Relaxed surfaces of ScHo3Li4Te8 (R-3m)

Miller indices refer to the conventional cell with roughly a = 8.6 Å, c = 20.8 Å. A slab's termination, or an adsorbate's site, needn't be the most stable one. Unless it was free, the lattice is the bulk crystal's, which may come from another functional.

A (01-12) slab (6 Ho, 8 Li, 2 Sc and 16 Te atoms), relaxed in r2SCAN+rVV10 with the first 16 atoms held:
32
Lattice="8.5066 0 0 0 8.5545 0 0 0 24.466" pbc="T T F"
Sc 0 0 10.739
Ho 4.253 0 10.739
Te 6.435 2.118 10.715
Li 0 4.277 10.739
Li 4.253 4.277 10.739
Te 6.435 6.436 10.715
Te 2.072 2.118 10.764
Te 2.072 6.436 10.764
Te 0.058 0 13.702
Te 0.059 4.277 13.731
Te 4.242 0 13.78
Li 2.151 2.139 13.755
Ho 6.404 2.139 13.755
Te 4.243 4.277 13.809
Li 2.151 6.416 13.755
Ho 6.404 6.416 13.755
Te 0.006 4.277 7.46
Te 4.213 0 7.636
Te 4.24 4.277 7.651
Te 8.487 0 7.785
Li 6.379 2.285 7.848
Li 6.379 6.269 7.848
Ho 2.107 2.197 7.853
Ho 2.107 6.357 7.853
Li 0.346 0 16.596
Sc 4.236 4.277 16.603
Li 4.219 0 16.678
Ho 0.107 4.277 16.655
Te 6.368 2.216 16.829
Te 6.368 6.338 16.829
Te 2.248 2.212 16.937
Te 2.248 6.342 16.937

A (10-14) slab (9 Ho, 12 Li, 3 Sc and 24 Te atoms), relaxed in r2SCAN+rVV10 with the first 24 atoms held:
48
Lattice="8.5545 0 0 0 12.0641 0 0 0 28.0996" pbc="T T F"
Ho 2.139 2.931 11.923
Ho 6.416 2.931 11.923
Li 2.139 8.964 11.923
Li 6.416 8.964 11.923
Te 2.118 11.955 11.868
Te 6.436 11.955 11.868
Te 2.159 5.972 11.978
Te 6.395 5.972 11.978
Li 0 5.931 14.05
Sc 4.277 5.931 14.05
Te 0 8.922 14.015
Te 4.277 8.893 14.015
Ho 0 11.963 14.05
Li 4.277 11.963 14.05
Te 0 2.939 14.085
Te 4.277 2.968 14.085
Te 2.159 5.889 16.121
Te 6.395 5.889 16.121
Li 2.139 2.898 16.176
Li 6.416 2.898 16.176
Ho 2.139 8.93 16.176
Ho 6.416 8.93 16.176
Te 2.118 11.97 16.232
Te 6.436 11.97 16.232
Te 1.455 11.294 7.397
Ho 7.529 9.523 7.512
Te 5.162 7.617 7.779
Li 3.907 10.164 8.069
Te 6.08 11.855 8.077
Li 2.321 1.615 8.34
Te 0.039 2.9 9.72
Te 4.31 3.017 9.696
Sc 8.46 11.906 9.825
Ho 4.317 5.885 9.924
Li 8.486 5.945 10.099
Te 0.009 8.829 10.103
Te 0.009 3.032 17.996
Li 8.486 5.916 18.001
Ho 4.317 5.976 18.175
Sc 8.46 12.019 18.274
Te 4.31 8.844 18.403
Te 0.039 8.961 18.38
Li 2.321 10.246 19.76
Te 6.08 0.006 20.022
Li 3.907 1.697 20.03
Te 5.162 4.244 20.321
Ho 7.529 2.338 20.588
Te 1.455 0.567 20.703

A (12-32) slab (12 Ho, 16 Li, 4 Sc and 32 Te atoms), relaxed in r2SCAN+rVV10 with the first 32 atoms held:
64
Lattice="12.0641 0 0 -5.9306 13.4574 0 0 0 24.8508" pbc="T T F"
Ho 2.999 0.023 10.385
Li 9.031 0.023 10.385
Te 12.023 0.082 10.387
Te 3.074 6.718 10.396
Ho 0.034 6.752 10.385
Li 6.066 6.752 10.385
Te 9.057 6.785 10.374
Te 0.109 13.421 10.383
Sc 0 2.719 11.737
Li 6.032 2.719 11.737
Te 9.101 2.686 11.748
Te 2.963 2.752 11.726
Li -2.965 9.448 11.737
Ho 3.067 9.448 11.737
Te 0.026 9.493 11.7
Te 6.107 9.402 11.774
Te 0.041 5.356 13.087
Li 3.033 5.415 13.088
Ho 9.065 5.415 13.088
Te 6.025 5.474 13.09
Te -2.924 12.11 13.1
Li 0.068 12.144 13.088
Ho 6.1 12.144 13.088
Te 3.059 12.177 13.077
Te -0.041 1.428 14.403
Ho 2.999 1.382 14.44
Li 9.031 1.382 14.44
Te -3.036 8.144 14.429
Li 0.034 8.111 14.44
Sc 6.066 8.111 14.44
Te 6.039 1.337 14.477
Te 3.103 8.078 14.451
Te 8.901 1.503 7.461
Te 5.957 8.133 7.478
Te 3.104 1.364 7.597
Te 0.155 8.207 7.636
Li 0.255 1.514 7.968
Ho 6.007 1.642 7.997
Li -3.445 8.35 8.029
Ho 3.158 8.329 7.962
Li 6.25 10.406 9.036
Te -2.845 10.816 8.996
Li 3.148 3.717 9.097
Ho 9.045 3.927 9.119
Te 0.016 4.048 9.07
Te 6.051 4.236 9.143
Te 2.931 10.976 9.061
Sc -0.03 10.627 9.184
Ho 5.928 4.209 15.69
Te 0.048 10.591 15.678
Ho 3.027 10.926 15.714
Li -2.812 11.091 15.716
Te 8.996 3.903 15.787
Te 3 4.036 15.845
Li 0.078 4.481 15.841
Te 6.062 10.708 15.816
Sc 0.008 13.101 16.707
Li -5.477 13.285 16.721
Li 2.526 6.54 16.773
Ho 9.145 6.572 16.87
Te 3.193 0.004 17.21
Te 6.15 6.814 17.151
Te -0.123 6.816 17.336
Te 2.714 13.335 17.364

A (01-12) slab (9 Ho, 12 Li, 3 Sc and 24 Te atoms), relaxed in r2SCAN+rVV10 with the first 16 atoms held:
48
Lattice="8.5066 0 0 0 8.5545 0 0 0 30.4979" pbc="T T F"
Te 0.058 0 13.702
Te 0.059 4.277 13.731
Te 4.242 0 13.78
Li 2.151 2.139 13.755
Ho 6.404 2.139 13.755
Te 4.243 4.277 13.809
Li 2.151 6.416 13.755
Ho 6.404 6.416 13.755
Te 2.23 2.159 16.747
Te 2.23 6.395 16.747
Li 0.048 0 16.771
Li 4.301 0 16.771
Te 6.373 2.159 16.796
Ho 0.048 4.277 16.771
Sc 4.301 4.277 16.771
Te 6.373 6.395 16.796
Te 0.007 4.277 7.471
Te 4.205 0 7.627
Te 4.225 4.277 7.572
Te 8.496 0 7.766
Ho 2.105 2.189 7.92
Li 6.366 2.266 7.851
Li 6.366 6.288 7.851
Ho 2.105 6.366 7.92
Li 8.493 4.277 10.42
Li 4.261 4.277 10.481
Ho 4.289 0 10.711
Sc 8.482 0 10.721
Te 6.441 2.127 10.71
Te 6.441 6.428 10.71
Te 2.074 2.121 10.837
Te 2.074 6.433 10.837
Te 0.03 0 19.706
Te 4.359 0 19.697
Te 4.37 4.277 19.739
Ho 2.196 2.169 19.813
Te 0.023 4.277 19.819
Ho 2.196 6.386 19.813
Li 6.46 2.136 20.064
Li 6.46 6.419 20.064
Sc 0.022 0 22.523
Ho 4.388 0 22.621
Li 4.627 4.277 22.611
Li 0.018 4.277 22.694
Te 2.141 2.046 22.867
Te 2.141 6.509 22.867
Te 6.54 2.055 22.985
Te 6.54 6.5 22.985
